Relaxed structures from a DFT study of the hcp Ru(0001) / 7.3 C atoms per nm² / CsCl-type NiAl(110) junction

They can include metastable forms and reference structures, such as a clean host or a free molecule. Learned potentials proposed many of the starting structures, and made any amorphous part.

The stack (Al35C6Ni35Ru65), relaxed in r2SCAN under constraints:
141
Lattice="7.0848 0 0 2.4468 11.5406 0 0 0 33" pbc="T T F"
Ru 3.029 0.592 6.5
Ru 0.493 1.479 6.5
Ru 5.041 2.367 6.5
Ru 2.504 3.255 6.5
Ru 7.052 4.143 6.5
Ru 4.515 5.03 6.5
Ru 1.979 5.918 6.5
Ru 6.527 6.806 6.5
Ru 3.99 7.694 6.5
Ru 8.538 8.581 6.5
Ru 6.001 9.469 6.5
Ru 3.465 10.357 6.5
Ru 8.013 11.244 6.5
Ru 0.003 0 8.635
Ru 4.551 0.888 8.635
Ru 2.014 1.776 8.635
Ru 6.562 2.663 8.635
Ru 4.026 3.551 8.635
Ru 1.489 4.439 8.635
Ru 6.037 5.327 8.635
Ru 3.5 6.214 8.635
Ru 8.048 7.102 8.635
Ru 5.512 7.99 8.635
Ru 2.975 8.878 8.635
Ru 7.523 9.765 8.635
Ru 4.986 10.653 8.635
Ru 3.03 0.593 10.74
Ru 0.489 1.487 10.731
Ru 4.512 5.032 10.739
Ru 1.979 5.923 10.745
Ru 8.536 8.574 10.741
Ru 6.002 9.465 10.744
Ru 5.042 2.377 10.767
Ru 2.502 3.267 10.783
Ru 7.046 4.148 10.775
Ru 6.527 6.807 10.79
Ru 3.992 7.692 10.777
Ru 3.469 10.36 10.778
Ru 8.011 11.247 10.768
Ru 4.605 0.926 12.906
Ru 2.053 1.834 12.887
Ru 6.524 2.722 12.937
Ru 4.034 3.499 12.914
Ru 1.441 4.391 12.929
Ru 6.079 5.343 12.935
Ru 3.506 6.256 12.907
Ru 8.004 7.08 12.928
Ru 5.466 7.94 12.931
Ru 3.031 8.919 12.924
Ru 7.558 9.794 12.888
Ru 4.958 10.608 12.904
Ru 9.501 11.476 12.874
C 0.448 1.431 14.103
C 3.103 0.55 14.174
C 4.537 5.029 14.169
C 1.916 5.858 14.221
C 8.6 8.575 14.191
C 6.011 9.393 14.211
Ru 6.019 1.17 15.314
Ru 3.589 2.101 15.307
Ru 0.967 2.97 15.284
Ru 5.564 3.814 15.338
Ru 9.114 10.124 15.322
Ru 1.527 0.292 15.394
Ru 2.974 4.617 15.42
Ru 7.487 5.571 15.433
Ru 4.446 9.147 15.369
Ru 6.617 10.962 15.438
Ru 5.015 6.518 15.47
Ru 2.525 7.414 15.456
Ru 7.025 8.255 15.514
Al 3.604 0.769 17.505
Al 6.026 2.434 17.493
Al 1.304 4.133 17.516
Al 3.664 5.731 17.549
Al 8.436 9.005 17.52
Al 3.681 10.58 17.522
Ni 8.428 11.456 17.529
Ni 1.285 1.621 17.564
Ni 3.676 3.291 17.615
Ni 5.984 4.91 17.616
Ni 8.411 6.605 17.617
Al 6.085 7.314 17.643
Ni 3.779 8.113 17.627
Ni 6.019 9.743 17.588
Al 7.171 0.766 19.53
Ni 4.823 1.586 19.511
Al 2.472 2.409 19.549
Ni 7.218 3.233 19.522
Al 7.235 10.658 19.539
Ni 4.876 11.475 19.526
Al 4.857 4.053 19.587
Ni 2.503 4.874 19.581
Al 7.238 5.707 19.584
Ni 4.861 6.513 19.619
Al 2.516 7.361 19.597
Ni 7.261 8.202 19.609
Al 4.878 9.002 19.605
Ni 2.502 9.846 19.562
Al 3.64 0.756 21.564
Ni 1.284 1.579 21.581
Al 6.018 2.404 21.569
Ni 3.658 3.22 21.59
Al 1.304 4.047 21.582
Ni 6.039 4.879 21.592
Al 3.677 5.693 21.604
Ni 8.414 6.525 21.6
Al 6.062 7.353 21.6
Ni 3.704 8.17 21.601
Al 8.436 9.01 21.598
Ni 6.083 9.828 21.592
Al 3.716 10.654 21.579
Ni 8.441 11.483 21.573
Al 7.189 0.755 23.6
Ni 4.833 1.579 23.6
Al 2.478 2.404 23.6
Ni 7.207 3.228 23.6
Al 4.851 4.052 23.6
Ni 2.496 4.877 23.6
Al 7.225 5.701 23.6
Ni 4.87 6.525 23.6
Al 2.514 7.35 23.6
Ni 7.243 8.174 23.6
Al 4.888 8.998 23.6
Ni 2.532 9.823 23.6
Al 7.262 10.647 23.6
Ni 4.906 11.471 23.6
Al 3.646 0.755 25.617
Ni 1.291 1.579 25.617
Al 6.02 2.404 25.617
Ni 3.665 3.228 25.617
Al 1.309 4.052 25.617
Ni 6.038 4.877 25.617
Al 3.683 5.701 25.617
Ni 8.412 6.525 25.617
Al 6.057 7.35 25.617
Ni 3.701 8.174 25.617
Al 8.43 8.998 25.617
Ni 6.075 9.823 25.617
Al 3.719 10.647 25.617
Ni 8.449 11.471 25.617

The stack (Al35C6Ni35Ru65), relaxed in r2SCAN under constraints:
141
Lattice="7.0848 0 0 2.4468 11.5406 0 0 0 33" pbc="T T F"
Ru 3.029 0.592 6.5
Ru 0.493 1.479 6.5
Ru 5.041 2.367 6.5
Ru 2.504 3.255 6.5
Ru 7.052 4.143 6.5
Ru 4.515 5.03 6.5
Ru 1.979 5.918 6.5
Ru 6.527 6.806 6.5
Ru 3.99 7.694 6.5
Ru 8.538 8.581 6.5
Ru 6.001 9.469 6.5
Ru 3.465 10.357 6.5
Ru 8.013 11.244 6.5
Ru 0.003 0 8.635
Ru 4.551 0.888 8.635
Ru 2.014 1.776 8.635
Ru 6.562 2.663 8.635
Ru 4.026 3.551 8.635
Ru 1.489 4.439 8.635
Ru 6.037 5.327 8.635
Ru 3.5 6.214 8.635
Ru 8.048 7.102 8.635
Ru 5.512 7.99 8.635
Ru 2.975 8.878 8.635
Ru 7.523 9.765 8.635
Ru 4.986 10.653 8.635
Ru 3.033 0.593 10.731
Ru 5.042 2.381 10.749
Ru 7.053 4.151 10.747
Ru 1.978 5.922 10.739
Ru 6.003 9.46 10.731
Ru 8.009 11.234 10.749
Ru 0.494 1.47 10.751
Ru 2.511 3.255 10.782
Ru 4.52 5.039 10.787
Ru 6.528 6.804 10.773
Ru 3.987 7.69 10.753
Ru 8.536 8.571 10.761
Ru 3.461 10.352 10.763
Ru 4.601 0.853 12.856
Ru 1.955 1.822 12.872
Ru 6.597 2.629 12.874
Ru 3.973 3.617 12.932
Ru 1.523 4.416 12.901
Ru 3.562 6.235 12.933
Ru 8.004 7.186 12.932
Ru 3.006 8.917 12.924
Ru 7.571 9.731 12.931
Ru 4.974 10.572 12.853
Ru 9.514 11.5 12.9
Ru 5.971 5.413 12.951
Ru 5.518 7.989 13.037
C 2.998 0.588 14.065
C 5.013 2.415 14.187
C 7 4.219 14.204
C 1.985 6.028 14.205
Ru 6.986 8.323 15.094
Ru 4.459 9.147 15.09
Ru 9.001 10.061 15.075
Ru 1.443 0.228 15.226
Ru 5.007 6.61 15.181
Ru 6.447 10.838 15.249
Ru 5.99 1.101 15.334
Ru 0.979 2.945 15.326
Ru 3.447 2.15 15.407
Ru 3.006 4.737 15.386
Ru 2.516 7.528 15.363
Ru 5.43 3.963 15.485
Ru 7.476 5.727 15.458
C 0.497 1.38 16.443
C 7.877 10.649 16.626
Al 6.55 7.216 17.422
Al 4.328 10.519 17.42
Al 4.194 0.744 17.46
Al 1.743 4.07 17.512
Al 4.205 5.623 17.478
Ni 4.208 8.057 17.469
Al 8.945 8.93 17.459
Ni 6.516 9.587 17.501
Ni 6.752 0.036 17.621
Al 6.369 2.571 17.567
Ni 1.89 6.465 17.596
Ni 1.869 1.55 17.677
Ni 4.019 3.225 17.672
Ni 6.552 4.878 17.75
Ni 5.36 6.512 19.544
Al 3.019 7.344 19.547
Ni 7.732 8.181 19.484
Al 5.37 8.954 19.539
Ni 3.039 9.831 19.474
Al 7.781 10.622 19.529
Ni 5.458 11.432 19.488
Ni 5.332 1.545 19.552
Al 2.973 2.391 19.648
Ni 7.682 3.228 19.592
Al 5.316 4.04 19.625
Ni 2.981 4.867 19.573
Al 7.739 5.713 19.607
Al 0.647 0.76 19.663
Al 8.939 8.988 21.545
Al 4.14 0.732 21.574
Ni 1.785 1.586 21.63
Al 6.508 2.391 21.593
Ni 4.159 3.221 21.62
Al 1.802 4.053 21.597
Ni 6.532 4.873 21.612
Al 4.182 5.699 21.585
Ni 1.839 6.522 21.588
Al 6.566 7.348 21.566
Ni 4.209 8.157 21.562
Ni 6.578 9.812 21.568
Al 4.227 10.629 21.559
Ni 8.936 11.455 21.606
Al 0.608 0.741 23.597
Ni 5.338 1.566 23.597
Al 2.982 2.39 23.597
Ni 7.711 3.214 23.597
Al 5.356 4.038 23.597
Ni 3 4.863 23.597
Al 7.73 5.687 23.597
Ni 5.374 6.511 23.597
Al 3.019 7.336 23.597
Ni 7.748 8.16 23.597
Al 5.392 8.984 23.597
Ni 3.037 9.809 23.597
Al 7.766 10.633 23.597
Ni 5.411 11.457 23.597
Al 4.151 0.741 25.614
Ni 1.795 1.566 25.614
Al 6.525 2.39 25.614
Ni 4.169 3.214 25.614
Al 1.813 4.038 25.614
Ni 6.543 4.863 25.614
Al 4.187 5.687 25.614
Ni 1.832 6.511 25.614
Al 6.561 7.336 25.614
Ni 4.206 8.16 25.614
Al 8.935 8.984 25.614
Ni 6.579 9.809 25.614
Al 4.224 10.633 25.614
Ni 8.953 11.457 25.614

The stack (Al35C6Ni35Ru65), relaxed in r2SCAN under constraints:
141
Lattice="7.0848 0 0 2.4468 11.5406 0 0 0 33" pbc="T T F"
Ru 3.029 0.592 6.5
Ru 0.493 1.479 6.5
Ru 5.041 2.367 6.5
Ru 2.504 3.255 6.5
Ru 7.052 4.143 6.5
Ru 4.515 5.03 6.5
Ru 1.979 5.918 6.5
Ru 6.527 6.806 6.5
Ru 3.99 7.694 6.5
Ru 8.538 8.581 6.5
Ru 6.001 9.469 6.5
Ru 3.465 10.357 6.5
Ru 8.013 11.244 6.5
Ru 0.003 0 8.635
Ru 4.551 0.888 8.635
Ru 2.014 1.776 8.635
Ru 6.562 2.663 8.635
Ru 4.026 3.551 8.635
Ru 1.489 4.439 8.635
Ru 6.037 5.327 8.635
Ru 3.5 6.214 8.635
Ru 8.048 7.102 8.635
Ru 5.512 7.99 8.635
Ru 2.975 8.878 8.635
Ru 7.523 9.765 8.635
Ru 4.986 10.653 8.635
Ru 5.05 2.366 10.746
Ru 2.504 3.258 10.737
Ru 1.975 5.931 10.75
Ru 3.981 7.692 10.735
Ru 8.01 11.243 10.741
Ru 3.037 0.593 10.751
Ru 0.496 1.478 10.759
Ru 7.054 4.157 10.765
Ru 4.527 5.04 10.763
Ru 6.53 6.805 10.769
Ru 8.544 8.572 10.752
Ru 6.003 9.467 10.774
Ru 3.461 10.352 10.783
Ru 4.551 0.87 12.9
Ru 2.014 1.778 12.892
Ru 6.578 2.723 12.905
Ru 4.066 3.63 12.906
Ru 1.452 4.533 12.9
Ru 3.489 6.151 12.873
Ru 5.573 8.004 12.917
Ru 2.934 8.915 12.926
Ru 7.516 9.658 12.915
Ru 4.955 10.573 12.922
Ru 2.472 11.487 12.931
Ru 6.076 5.328 12.995
Ru 8.002 7.11 13.044
C 3.921 7.624 14.104
C 2.981 0.466 14.23
C 0.502 1.463 14.248
C 5.068 2.422 14.23
C 2.503 3.361 14.187
C 8 11.094 14.198
Ru 7.555 5.606 15.127
Ru 6.998 8.256 15.175
Ru 5.1 6.484 15.253
Ru 2.378 7.348 15.316
Ru 4.442 9.156 15.312
Ru 0.938 3.056 15.431
Ru 5.593 3.947 15.353
Ru 3.031 4.822 15.351
Ru 9.011 9.971 15.415
Ru 1.453 0.184 15.507
Ru 3.495 2.065 15.482
Ru 6.442 10.809 15.481
Ru 6.033 1.161 15.56
Al 7.211 6.9 17.38
Al 2.501 3.533 17.514
Ni 7.17 4.393 17.518
Al 4.782 5.23 17.474
Ni 2.407 6.03 17.542
Ni 4.919 7.739 17.54
Al 2.604 8.542 17.514
Al 4.81 0.309 17.627
Al 7.27 1.919 17.616
Ni 4.934 2.735 17.606
Ni 7.365 9.398 17.566
Al 4.936 10.194 17.582
Ni 2.471 1.069 17.69
Ni 2.5 11.022 17.661
Ni 3.663 4.413 19.533
Al 1.296 5.221 19.533
Ni 6.041 6.069 19.47
Al 3.695 6.872 19.514
Ni 8.429 7.682 19.485
Al 6.103 8.524 19.528
Al 1.303 0.271 19.624
Ni 6.038 1.116 19.629
Al 3.683 1.942 19.596
Ni 1.333 2.765 19.612
Al 6.044 3.599 19.571
Ni 3.747 9.33 19.569
Al 8.462 10.159 19.606
Ni 6.109 10.988 19.628
Al 4.849 0.273 21.611
Ni 2.5 1.101 21.615
Al 7.229 1.93 21.608
Ni 4.877 2.751 21.596
Al 2.518 3.585 21.592
Ni 7.242 4.4 21.585
Al 4.882 5.23 21.559
Ni 2.52 6.048 21.565
Al 7.248 6.867 21.551
Ni 4.894 7.688 21.57
Al 2.534 8.504 21.571
Ni 7.261 9.336 21.588
Al 4.913 10.154 21.599
Ni 2.562 10.984 21.605
Al 1.305 0.272 23.599
Ni 6.034 1.096 23.599
Al 3.679 1.921 23.599
Ni 1.323 2.745 23.599
Al 6.053 3.569 23.599
Ni 3.697 4.393 23.599
Al 1.342 5.218 23.599
Ni 6.071 6.042 23.599
Al 3.715 6.866 23.599
Ni 8.445 7.691 23.599
Al 6.089 8.515 23.599
Ni 3.734 9.339 23.599
Al 8.463 10.164 23.599
Ni 6.107 10.988 23.599
Al 4.847 0.272 25.616
Ni 2.492 1.096 25.616
Al 7.221 1.921 25.616
Ni 4.866 2.745 25.616
Al 2.51 3.569 25.616
Ni 7.24 4.393 25.616
Al 4.884 5.218 25.616
Ni 2.528 6.042 25.616
Al 7.258 6.866 25.616
Ni 4.902 7.691 25.616
Al 2.547 8.515 25.616
Ni 7.276 9.339 25.616
Al 4.92 10.164 25.616
Ni 2.565 10.988 25.616

The stack (Al35C6Ni35Ru65), relaxed in r2SCAN under constraints:
141
Lattice="7.0848 0 0 2.4468 11.5406 0 0 0 33" pbc="T T F"
Ru 3.029 0.592 6.5
Ru 0.493 1.479 6.5
Ru 5.041 2.367 6.5
Ru 2.504 3.255 6.5
Ru 7.052 4.143 6.5
Ru 4.515 5.03 6.5
Ru 1.979 5.918 6.5
Ru 6.527 6.806 6.5
Ru 3.99 7.694 6.5
Ru 8.538 8.581 6.5
Ru 6.001 9.469 6.5
Ru 3.465 10.357 6.5
Ru 8.013 11.244 6.5
Ru 0.003 0 8.635
Ru 4.551 0.888 8.635
Ru 2.014 1.776 8.635
Ru 6.562 2.663 8.635
Ru 4.026 3.551 8.635
Ru 1.489 4.439 8.635
Ru 6.037 5.327 8.635
Ru 3.5 6.214 8.635
Ru 8.048 7.102 8.635
Ru 5.512 7.99 8.635
Ru 2.975 8.878 8.635
Ru 7.523 9.765 8.635
Ru 4.986 10.653 8.635
Ru 3.027 0.592 10.746
Ru 5.048 2.359 10.73
Ru 7.054 4.129 10.749
Ru 1.977 5.915 10.747
Ru 3.988 7.698 10.748
Ru 6.004 9.476 10.743
Ru 0.48 1.485 10.786
Ru 2.489 3.264 10.786
Ru 4.502 5.034 10.781
Ru 6.523 6.809 10.759
Ru 8.531 8.585 10.757
Ru 3.459 10.36 10.755
Ru 8.012 11.25 10.773
Ru 6.037 5.306 12.845
Ru 7.082 0.01 12.913
Ru 4.563 0.886 12.928
Ru 1.992 1.782 12.877
Ru 4.021 3.528 12.87
Ru 3.479 6.227 12.927
Ru 8.057 7.096 12.89
Ru 5.504 8.021 12.905
Ru 2.96 8.876 12.88
Ru 7.516 9.778 12.9
Ru 4.975 10.648 12.896
Ru 6.567 2.665 12.984
Ru 1.456 4.455 12.956
Ru 3.061 0.583 14.977
Ru 5.022 2.351 15.02
Ru 2.554 3.288 15.035
Ru 4.451 4.995 14.956
Ru 6.491 6.812 14.987
Ru 4.05 7.641 15.045
Ru 7.044 4.102 15.138
Ru 2.012 5.851 15.109
Ru 8.526 8.576 15.105
Ru 5.957 9.501 15.069
Ru 3.5 10.341 15.055
Ru 0.533 1.525 15.171
Ru 7.989 11.308 15.161
C 5.883 5.357 16.193
C 8 7.022 16.26
C 3.105 8.777 16.277
C 0.11 0.011 16.38
C 2.403 1.84 16.401
C 7.416 9.807 16.375
Al 6.026 2.035 17.405
Al 1.344 3.641 17.401
Al 3.711 5.38 17.399
Al 3.675 0.408 17.472
Ni 3.732 2.908 17.462
Al 6.105 7.016 17.543
Al 3.822 10.236 17.63
Ni 1.161 1.122 17.693
Al 8.518 8.562 17.701
Ni 6.143 4.45 17.752
Ni 1.427 6.108 17.803
Ni 3.803 7.82 17.773
Ni 6.179 9.508 17.805
Ni 8.377 11.082 17.762
Ni 4.825 1.191 19.529
Ni 7.211 2.829 19.536
Ni 2.529 4.484 19.492
Ni 4.907 6.138 19.533
Al 2.498 2.041 19.592
Al 4.848 3.65 19.603
Ni 7.288 7.756 19.64
Ni 4.949 11.122 19.567
Al 0.095 0.358 19.716
Al 7.26 5.293 19.691
Al 2.586 6.949 19.711
Al 4.949 8.619 19.716
Ni 2.576 9.425 19.661
Al 7.296 10.26 19.767
Al 3.675 0.383 21.643
Al 6.035 2.017 21.626
Ni 3.684 2.845 21.621
Al 1.336 3.663 21.62
Al 3.709 5.303 21.626
Ni 1.323 1.21 21.652
Ni 6.049 4.473 21.654
Ni 1.35 6.135 21.686
Al 6.076 6.943 21.655
Ni 3.736 7.794 21.696
Al 8.463 8.597 21.676
Ni 6.104 9.429 21.714
Al 3.765 10.274 21.661
Ni 8.491 11.072 21.721
Al 0.129 0.366 23.676
Ni 4.859 1.19 23.676
Al 2.503 2.014 23.676
Ni 7.232 2.839 23.676
Al 4.877 3.663 23.676
Ni 2.521 4.487 23.676
Al 7.251 5.312 23.676
Ni 4.895 6.136 23.676
Al 2.539 6.96 23.676
Ni 7.269 7.785 23.676
Al 4.913 8.609 23.676
Ni 2.558 9.433 23.676
Al 7.287 10.258 23.676
Ni 4.932 11.082 23.676
Al 3.672 0.366 25.693
Ni 1.316 1.19 25.693
Al 6.045 2.014 25.693
Ni 3.69 2.839 25.693
Al 1.334 3.663 25.693
Ni 6.064 4.487 25.693
Al 3.708 5.312 25.693
Ni 1.353 6.136 25.693
Al 6.082 6.96 25.693
Ni 3.726 7.785 25.693
Al 8.456 8.609 25.693
Ni 6.1 9.433 25.693
Al 3.745 10.258 25.693
Ni 8.474 11.082 25.693

The stack (Al35C6Ni35Ru64), relaxed in r2SCAN under constraints:
140
Lattice="7.0848 0 0 2.4468 11.5406 0 0 0 33" pbc="T T F"
Ru 3.029 0.592 6.5
Ru 0.493 1.479 6.5
Ru 5.041 2.367 6.5
Ru 2.504 3.255 6.5
Ru 7.052 4.143 6.5
Ru 4.515 5.03 6.5
Ru 1.979 5.918 6.5
Ru 6.527 6.806 6.5
Ru 3.99 7.694 6.5
Ru 8.538 8.581 6.5
Ru 6.001 9.469 6.5
Ru 3.465 10.357 6.5
Ru 8.013 11.244 6.5
Ru 0.003 0 8.635
Ru 4.551 0.888 8.635
Ru 2.014 1.776 8.635
Ru 6.562 2.663 8.635
Ru 4.026 3.551 8.635
Ru 1.489 4.439 8.635
Ru 6.037 5.327 8.635
Ru 3.5 6.214 8.635
Ru 8.048 7.102 8.635
Ru 5.512 7.99 8.635
Ru 2.975 8.878 8.635
Ru 7.523 9.765 8.635
Ru 4.986 10.653 8.635
Ru 3.025 0.592 10.729
Ru 5.034 2.363 10.745
Ru 7.054 4.145 10.747
Ru 1.983 5.918 10.747
Ru 3.989 7.689 10.731
Ru 0.486 1.473 10.76
Ru 2.508 3.251 10.774
Ru 4.527 5.027 10.782
Ru 6.534 6.8 10.782
Ru 8.54 8.585 10.781
Ru 6.002 9.468 10.757
Ru 3.471 10.369 10.767
Ru 8.009 11.242 10.751
Ru 4.573 0.828 12.888
Ru 1.957 1.797 12.899
Ru 6.585 2.626 12.888
Ru 3.98 3.605 12.911
Ru 1.522 4.392 12.905
Ru 5.995 5.378 12.932
Ru 3.55 6.174 12.898
Ru 8.004 7.175 12.932
Ru 5.616 8.022 12.92
Ru 2.957 8.952 12.894
Ru 7.583 9.732 12.941
Ru 4.98 10.618 12.891
Ru 9.515 11.523 12.948
C 2.978 0.542 14.113
C 4.021 7.775 14.146
C 4.995 2.371 14.174
C 7.006 4.205 14.219
C 1.967 5.981 14.191
Ru 9.089 10.108 15.088
Ru 1.411 0.336 15.239
Ru 7.03 8.437 15.157
Ru 5.875 0.98 15.296
Ru 0.912 2.879 15.322
Ru 5.053 6.554 15.346
Ru 4.593 9.287 15.272
Ru 3.38 2.16 15.364
Ru 5.404 3.936 15.448
Ru 2.965 4.7 15.38
Ru 7.479 5.81 15.426
Ru 2.465 7.541 15.397
C 7.637 10.73 16.234
Al 4.049 0.684 17.293
Ni 6.395 9.739 17.316
Al 6.422 2.391 17.377
Al 6.465 7.263 17.429
Al 8.793 8.892 17.428
Al 4.105 10.548 17.427
Ni 1.687 1.518 17.519
Al 1.685 3.987 17.459
Al 4.094 5.606 17.477
Ni 4.099 8.035 17.513
Ni 8.981 11.42 17.514
Ni 4.026 3.2 17.605
Ni 6.44 4.84 17.633
Ni 1.767 6.393 17.593
Ni 5.237 1.49 19.416
Ni 2.901 9.757 19.433
Al 7.656 10.573 19.449
Ni 5.355 11.4 19.392
Al 0.53 0.692 19.512
Al 2.878 2.321 19.51
Ni 7.601 3.141 19.49
Al 5.256 3.977 19.535
Ni 2.897 4.801 19.526
Al 7.635 5.635 19.546
Ni 5.281 6.481 19.51
Al 2.92 7.282 19.521
Ni 7.634 8.116 19.468
Al 5.283 8.936 19.465
Al 4.051 0.681 21.481
Ni 1.692 1.511 21.524
Al 6.412 2.321 21.5
Ni 4.058 3.16 21.524
Al 1.707 3.974 21.518
Ni 6.442 4.801 21.533
Al 4.095 5.636 21.519
Ni 1.744 6.446 21.534
Al 6.469 7.287 21.511
Ni 4.115 8.112 21.51
Al 8.837 8.93 21.495
Ni 6.481 9.757 21.491
Al 4.129 10.579 21.476
Ni 8.847 11.399 21.506
Al 0.512 0.681 23.521
Ni 5.242 1.505 23.521
Al 2.886 2.329 23.521
Ni 7.615 3.154 23.521
Al 5.26 3.978 23.521
Ni 2.904 4.802 23.521
Al 7.634 5.627 23.521
Ni 5.278 6.451 23.521
Al 2.923 7.275 23.521
Ni 7.652 8.1 23.521
Al 5.296 8.924 23.521
Ni 2.941 9.748 23.521
Al 7.67 10.573 23.521
Ni 5.315 11.397 23.521
Al 4.055 0.681 25.539
Ni 1.699 1.505 25.539
Al 6.428 2.329 25.539
Ni 4.073 3.154 25.539
Al 1.717 3.978 25.539
Ni 6.447 4.802 25.539
Al 4.091 5.627 25.539
Ni 1.736 6.451 25.539
Al 6.465 7.275 25.539
Ni 4.109 8.1 25.539
Al 8.839 8.924 25.539
Ni 6.483 9.748 25.539
Al 4.128 10.573 25.539
Ni 8.857 11.397 25.539

The stack (Al35C6Ni35Ru64), relaxed in r2SCAN under constraints:
140
Lattice="7.0848 0 0 2.4468 11.5406 0 0 0 33" pbc="T T F"
Ru 3.029 0.592 6.5
Ru 0.493 1.479 6.5
Ru 5.041 2.367 6.5
Ru 2.504 3.255 6.5
Ru 7.052 4.143 6.5
Ru 4.515 5.03 6.5
Ru 1.979 5.918 6.5
Ru 6.527 6.806 6.5
Ru 3.99 7.694 6.5
Ru 8.538 8.581 6.5
Ru 6.001 9.469 6.5
Ru 3.465 10.357 6.5
Ru 8.013 11.244 6.5
Ru 0.003 0 8.635
Ru 4.551 0.888 8.635
Ru 2.014 1.776 8.635
Ru 6.562 2.663 8.635
Ru 4.026 3.551 8.635
Ru 1.489 4.439 8.635
Ru 6.037 5.327 8.635
Ru 3.5 6.214 8.635
Ru 8.048 7.102 8.635
Ru 5.512 7.99 8.635
Ru 2.975 8.878 8.635
Ru 7.523 9.765 8.635
Ru 4.986 10.653 8.635
Ru 3.036 0.593 10.733
Ru 5.032 2.37 10.743
Ru 7.044 4.151 10.745
Ru 1.98 5.925 10.742
Ru 3.989 7.691 10.742
Ru 8.007 11.247 10.733
Ru 0.486 1.48 10.766
Ru 2.502 3.246 10.77
Ru 4.521 5.034 10.784
Ru 6.535 6.804 10.783
Ru 8.549 8.573 10.785
Ru 6.004 9.467 10.775
Ru 3.458 10.359 10.77
Ru 0.071 0.004 12.901
Ru 4.571 0.9 12.911
Ru 1.95 1.81 12.907
Ru 6.589 2.647 12.897
Ru 3.971 3.622 12.907
Ru 1.507 4.394 12.893
Ru 5.988 5.394 12.925
Ru 3.529 6.176 12.913
Ru 5.589 8.011 12.939
Ru 2.966 8.944 12.919
Ru 7.543 9.683 12.922
Ru 4.955 10.603 12.88
Ru 7.991 7.171 12.97
C 2.935 0.524 14.145
C 4.978 2.455 14.138
C 8.067 11.213 14.115
C 6.997 4.208 14.204
C 1.94 5.944 14.216
C 3.993 7.761 14.18
Ru 7.023 8.375 15.237
Ru 1.42 0.363 15.322
Ru 0.948 2.888 15.276
Ru 4.556 9.26 15.341
Ru 9.115 10.119 15.285
Ru 3.452 2.156 15.37
Ru 5.421 3.942 15.43
Ru 2.942 4.681 15.396
Ru 5.02 6.526 15.391
Ru 2.411 7.53 15.413
Ru 6.515 10.966 15.373
Ru 7.444 5.731 15.477
Al 6.221 2.346 17.254
Al 3.784 0.73 17.479
Ni 1.455 1.583 17.529
Al 1.493 4.046 17.451
Al 3.896 5.664 17.501
Al 6.28 7.268 17.473
Al 8.545 8.907 17.451
Ni 6.166 9.672 17.516
Al 3.828 10.577 17.463
Ni 8.559 11.413 17.465
Ni 3.881 3.247 17.603
Ni 1.587 6.448 17.638
Ni 3.898 8.078 17.554
Ni 6.215 4.869 17.662
Ni 5.043 1.534 19.428
Al 0.256 0.702 19.457
Al 2.658 2.354 19.508
Ni 7.39 3.162 19.473
Ni 2.696 4.817 19.536
Ni 7.413 8.15 19.518
Al 5.043 8.947 19.532
Ni 2.675 9.769 19.495
Al 7.41 10.605 19.47
Ni 5.043 11.421 19.476
Al 5.053 4.001 19.557
Al 7.433 5.657 19.563
Ni 5.072 6.488 19.551
Al 2.709 7.307 19.555
Al 3.826 0.708 21.499
Ni 1.461 1.521 21.514
Al 6.199 2.345 21.512
Ni 3.839 3.172 21.529
Al 1.488 3.989 21.527
Ni 6.23 4.824 21.549
Al 3.87 5.647 21.543
Al 6.245 7.308 21.542
Ni 3.886 8.12 21.549
Al 8.607 8.954 21.529
Ni 6.252 9.787 21.525
Al 3.887 10.597 21.517
Ni 8.619 11.425 21.509
Ni 1.514 6.472 21.553
Al 0.287 0.7 23.54
Ni 5.016 1.524 23.54
Al 2.66 2.349 23.54
Ni 7.39 3.173 23.54
Al 5.034 3.997 23.54
Ni 2.679 4.822 23.54
Al 7.408 5.646 23.54
Ni 5.052 6.47 23.54
Al 2.697 7.295 23.54
Ni 7.426 8.119 23.54
Al 5.071 8.943 23.54
Ni 2.715 9.768 23.54
Al 7.444 10.592 23.54
Ni 5.089 11.416 23.54
Al 3.829 0.7 25.557
Ni 1.473 1.524 25.557
Al 6.203 2.349 25.557
Ni 3.847 3.173 25.557
Al 1.492 3.997 25.557
Ni 6.221 4.822 25.557
Al 3.865 5.646 25.557
Ni 1.51 6.47 25.557
Al 6.239 7.295 25.557
Ni 3.884 8.119 25.557
Al 8.613 8.943 25.557
Ni 6.258 9.768 25.557
Al 3.902 10.592 25.557
Ni 8.631 11.416 25.557
